Relaxed crystal structures

NiAl3SiN5 (R3m), relaxed in r2SCAN:
{"group": "R3m", "cell": {"a": 3.038, "c": 40.063}, "sites": [["Ni", "3a", 0, 0, 0], ["Al", "3a", 0, 0, 0.1867], ["Al", "3a", 0, 0, 0.4564], ["Al", "3a", 0, 0, 0.7263], ["Si", "3a", 0, 0, 0.915], ["N", "3a", 0, 0, 0.1407], ["N", "3a", 0, 0, 0.258], ["N", "3a", 0, 0, 0.4105], ["N", "3a", 0, 0, 0.6799], ["N", "3a", 0, 0, 0.8705]]}

NiAl3SiN5 (P21), relaxed in r2SCAN:
{"group": "P2_1", "cell": {"a": 6.272, "b": 4.949, "c": 13.289, "beta": 95.44}, "sites": [["Ni", "2a", 0.1286, -0.0016, 0.0239], ["Si", "2a", 0.6307, 0.0092, 0.0308], ["Si", "2a", 0.1855, 0.5169, 0.1669], ["Ni", "2a", 0.6854, 0.5, 0.1604], ["Al", "2a", 0.4402, 0.0129, 0.2284], ["Al", "2a", 0.9472, 0.0119, 0.2284], ["Al", "2a", 0.4712, 0.5163, 0.3651], ["Al", "2a", 0.9763, 0.5159, 0.3651], ["Al", "2a", 0.2359, 0.0159, 0.4327], ["Al", "2a", 0.7356, 0.0153, 0.431], ["N", "2a", 0.1634, 0.4129, 0.04], ["N", "2a", 0.6014, 0.361, 0.0223], ["N", "2a", 0.1809, 0.8695, 0.1694], ["N", "2a", 0.6797, 0.9209, 0.1581], ["N", "2a", 0.4236, 0.3966, 0.2301], ["N", "2a", 0.974, 0.394, 0.2303], ["N", "2a", 0.4727, 0.8991, 0.3647], ["N", "2a", 0.9716, 0.8986, 0.3648], ["N", "2a", 0.2375, 0.3992, 0.4342], ["N", "2a", 0.7367, 0.3986, 0.43]]}

NiSiN2 (Pna21), relaxed in r2SCAN:
{"group": "Pna2_1", "cell": {"a": 5.082, "b": 6.482, "c": 4.868}, "sites": [["Ni", "4a", 0.0635, 0.6279, 0], ["Si", "4a", 0.0734, 0.1253, 0.0162], ["N", "4a", 0.0558, 0.0956, 0.3715], ["N", "4a", 0.0983, 0.6541, 0.4219]]}

NiAl3SiN5 (P21), relaxed in r2SCAN:
{"group": "P2_1", "cell": {"a": 6.288, "b": 4.946, "c": 26.405, "beta": 90.69}, "sites": [["Ni", "2a", 0.1247, -0.0016, 0.012], ["Si", "2a", 0.6249, 0.009, 0.0147], ["Si", "2a", 0.129, 0.5112, 0.0823], ["Ni", "2a", 0.6243, 0.496, 0.0845], ["N", "2a", 0.1565, 0.4111, 0.0198], ["N", "2a", 0.5975, 0.3603, 0.0118], ["N", "2a", 0.099, 0.8613, 0.0844], ["N", "2a", 0.6557, 0.9119, 0.0778], ["Ni", "2a", 0.3771, 0.002, 0.1091], ["Si", "2a", 0.8808, 0.0083, 0.1117], ["N", "2a", 0.3491, 0.4143, 0.118], ["N", "2a", 0.9057, 0.3614, 0.1071], ["Si", "2a", 0.3566, 0.5187, 0.1812], ["Ni", "2a", 0.8546, 0.5, 0.177], ["N", "2a", 0.3615, 0.8708, 0.1825], ["N", "2a", 0.8612, 0.922, 0.1758], ["Al", "2a", 0.1153, 0.0138, 0.2115], ["Al", "2a", 0.6095, 0.0126, 0.2113], ["N", "2a", 0.1317, 0.398, 0.2124], ["N", "2a", 0.5831, 0.3952, 0.2125], ["Al", "2a", 0.1152, 0.5176, 0.28], ["Al", "2a", 0.611, 0.5171, 0.28], ["N", "2a", 0.1129, 0.9006, 0.2799], ["N", "2a", 0.6162, 0.9001, 0.2798], ["Al", "2a", 0.3661, 0.0174, 0.3133], ["Al", "2a", 0.8659, 0.0163, 0.3134], ["N", "2a", 0.365, 0.4008, 0.3143], ["N", "2a", 0.8649, 0.3999, 0.3125], ["Al", "2a", 0.3689, 0.517, 0.3819], ["Al", "2a", 0.8688, 0.5166, 0.3812], ["N", "2a", 0.3692, 0.9006, 0.3816], ["N", "2a", 0.8691, 0.9003, 0.3816], ["Al", "2a", 0.1208, 0.0168, 0.4151], ["Al", "2a", 0.6209, 0.0168, 0.4152], ["N", "2a", 0.1198, 0.4005, 0.415], ["N", "2a", 0.6213, 0.4005, 0.4151], ["Al", "2a", 0.1237, 0.5168, 0.4832], ["Al", "2a", 0.6244, 0.5168, 0.4832], ["N", "2a", 0.1242, 0.9004, 0.4832], ["N", "2a", 0.6243, 0.9005, 0.4834]]}

NiAl3SiN5 (P2221), relaxed in r2SCAN:
{"group": "P222_1", "cell": {"a": 21.195, "b": 4.379, "c": 4.417}, "sites": [["Ni", "2a", 0.0437, 0, 0], ["Si", "2b", 0.9506, 0.5, 0], ["Ni", "2b", 0.1393, 0.5, 0], ["Si", "2a", 0.8537, 0, 0], ["Al", "2a", 0.2443, 0, 0], ["Al", "2b", 0.3469, 0.5, 0], ["Al", "2a", 0.4488, 0, 0], ["Al", "2b", 0.5512, 0.5, 0], ["Al", "2a", 0.654, 0, 0], ["Al", "2b", 0.7564, 0.5, 0], ["N", "2c", 0, 0.3102, 0.25], ["N", "4e", 0.096, 0.2399, 0.7002], ["N", "4e", 0.1938, 0.2267, 0.2676], ["N", "4e", 0.2952, 0.2538, 0.7525], ["N", "4e", 0.3976, 0.2491, 0.2506], ["N", "2d", 0.5, 0.7496, 0.25]]}

NiAl3SiN5 (P42mc), relaxed in r2SCAN:
{"group": "P4_2mc", "cell": {"a": 3.03, "c": 21.951}, "sites": [["Ni", "2c", 0, 0.5, 0.5], ["N", "2a", 0, 0, 0.0592], ["Si", "2c", 0, 0.5, 0.0955], ["N", "2b", 0.5, 0.5, 0.1433], ["Al", "2c", 0, 0.5, 0.6967], ["N", "2a", 0, 0, 0.2443], ["Al", "2c", 0, 0.5, 0.298], ["N", "2b", 0.5, 0.5, 0.3457], ["Al", "2c", 0, 0.5, 0.8992], ["N", "2a", 0, 0, 0.4453]]}

NiSiN2 (P42/mmc), relaxed in r2SCAN:
{"group": "P4_2/mmc", "cell": {"a": 2.908, "c": 8.944}, "sites": [["Ni", "2a", 0, 0, 0], ["Si", "2f", 0.5, 0.5, 0.25], ["N", "4i", 0, 0.5, 0.1426]]}

NiAl3SiN5 (P-42m), relaxed in r2SCAN:
{"group": "P-42m", "cell": {"a": 4.263, "c": 44.151}, "sites": [["Si", "1a", 0, 0, 0], ["Si", "1d", 0.5, 0.5, 0], ["N", "4n", 0.25, 0.25, 0.0208], ["Ni", "4m", 0, 0.5, 0.0492], ["N", "4n", 0.2501, 0.2501, 0.0776], ["Si", "2g", 0, 0, 0.0984], ["Si", "2h", 0.5, 0.5, 0.0985], ["N", "4n", 0.2494, 0.2494, 0.8807], ["Ni", "4m", 0, 0.5, 0.1477], ["N", "4n", 0.2372, 0.2372, 0.8242], ["Si", "2g", 0, 0, 0.1968], ["Al", "2h", 0.5, 0.5, 0.1957], ["N", "4n", 0.2389, 0.2389, 0.2214], ["Al", "4m", 0, 0.5, 0.2466], ["N", "4n", 0.2518, 0.2518, 0.7281], ["Al", "2g", 0, 0, 0.2971], ["Al", "2h", 0.5, 0.5, 0.2974], ["N", "4n", 0.2495, 0.2495, 0.3226], ["Al", "4m", 0, 0.5, 0.3479], ["N", "4n", 0.2501, 0.2501, 0.6267], ["Al", "2g", 0, 0, 0.3986], ["Al", "2h", 0.5, 0.5, 0.3986], ["N", "4n", 0.25, 0.25, 0.424], ["Al", "4m", 0, 0.5, 0.4493], ["N", "4n", 0.25, 0.25, 0.5253], ["Al", "1c", 0, 0, 0.5], ["Al", "1b", 0.5, 0.5, 0.5]]}

NiAl3SiN5 (Pbam), relaxed in r2SCAN:
{"group": "Pbam", "cell": {"a": 27.79, "b": 4.963, "c": 3.029}, "sites": [["Ni", "2a", 0, 0, 0], ["Ni", "2d", 0, 0.5, 0.5], ["N", "4g", 0.0317, 0.3335, 0], ["N", "4g", 0.092, 0.7994, 0], ["Si", "4g", 0.0881, 0.4568, 0], ["Al", "4h", 0.1187, -0.0588, 0.5], ["N", "4h", 0.1192, 0.3332, 0.5], ["Al", "4h", 0.1852, 0.4615, 0.5], ["N", "4h", 0.1851, 0.8401, 0.5], ["Al", "4g", 0.2177, -0.0414, 0], ["N", "4g", 0.2175, 0.3397, 0]]}

NiAl3SiN5 (Pbam), no spin, relaxed in r2SCAN:
{"group": "Pbam", "cell": {"a": 27.086, "b": 5.119, "c": 3.002}, "sites": [["Ni", "2a", 0, 0, 0], ["Ni", "2d", 0, 0.5, 0.5], ["N", "4g", 0.0327, 0.3288, 0], ["N", "4g", 0.0738, 0.8927, 0], ["Al", "4g", 0.0877, 0.549, 0], ["Al", "4h", 0.0758, 0.1027, 0.5], ["N", "4h", 0.1204, 0.3997, 0.5], ["Si", "4h", 0.1829, 0.4521, 0.5], ["N", "4h", 0.1956, 0.7773, 0.5], ["Al", "4g", 0.2179, -0.0665, 0], ["N", "4g", 0.2109, 0.3145, 0]]}

NiAl3SiN5 (Pmna), relaxed in r2SCAN:
{"group": "Pmna", "cell": {"a": 21.749, "b": 4.304, "c": 4.303}, "sites": [["Ni", "2b", 0.5, 0, 0], ["Ni", "2d", 0, 0.5, 0], ["N", "8i", 0.057, 0.2367, 0.7636], ["Si", "4e", 0.099, 0, 0], ["Al", "4f", 0.4034, 0.5, 0], ["N", "8i", 0.1484, 0.2384, 0.2393], ["Al", "4f", 0.1988, 0.5, 0], ["Al", "4e", 0.3007, 0, 0], ["N", "4g", 0.25, 0.7462, 0.25]]}

NiAl3SiN5 (P-421m), relaxed in r2SCAN:
{"group": "P-42_1m", "cell": {"a": 4.276, "c": 21.969}, "sites": [["Ni", "4d", 0, 0, 0.4012], ["Al", "2a", 0, 0, 0], ["Al", "2c", 0, 0.5, 0.1013], ["Al", "2c", 0, 0.5, 0.305], ["Al", "2c", 0, 0.5, 0.8981], ["Al", "4d", 0, 0, 0.2031], ["Si", "2c", 0, 0.5, 0.4999], ["Si", "2c", 0, 0.5, 0.6971], ["N", "4e", 0.2371, 0.7371, 0.6552], ["N", "4e", 0.2493, 0.7493, 0.5417], ["N", "4e", 0.2505, 0.7505, 0.0508], ["N", "4e", 0.2519, 0.7519, 0.8476], ["N", "4e", 0.2612, 0.7612, 0.2535]]}
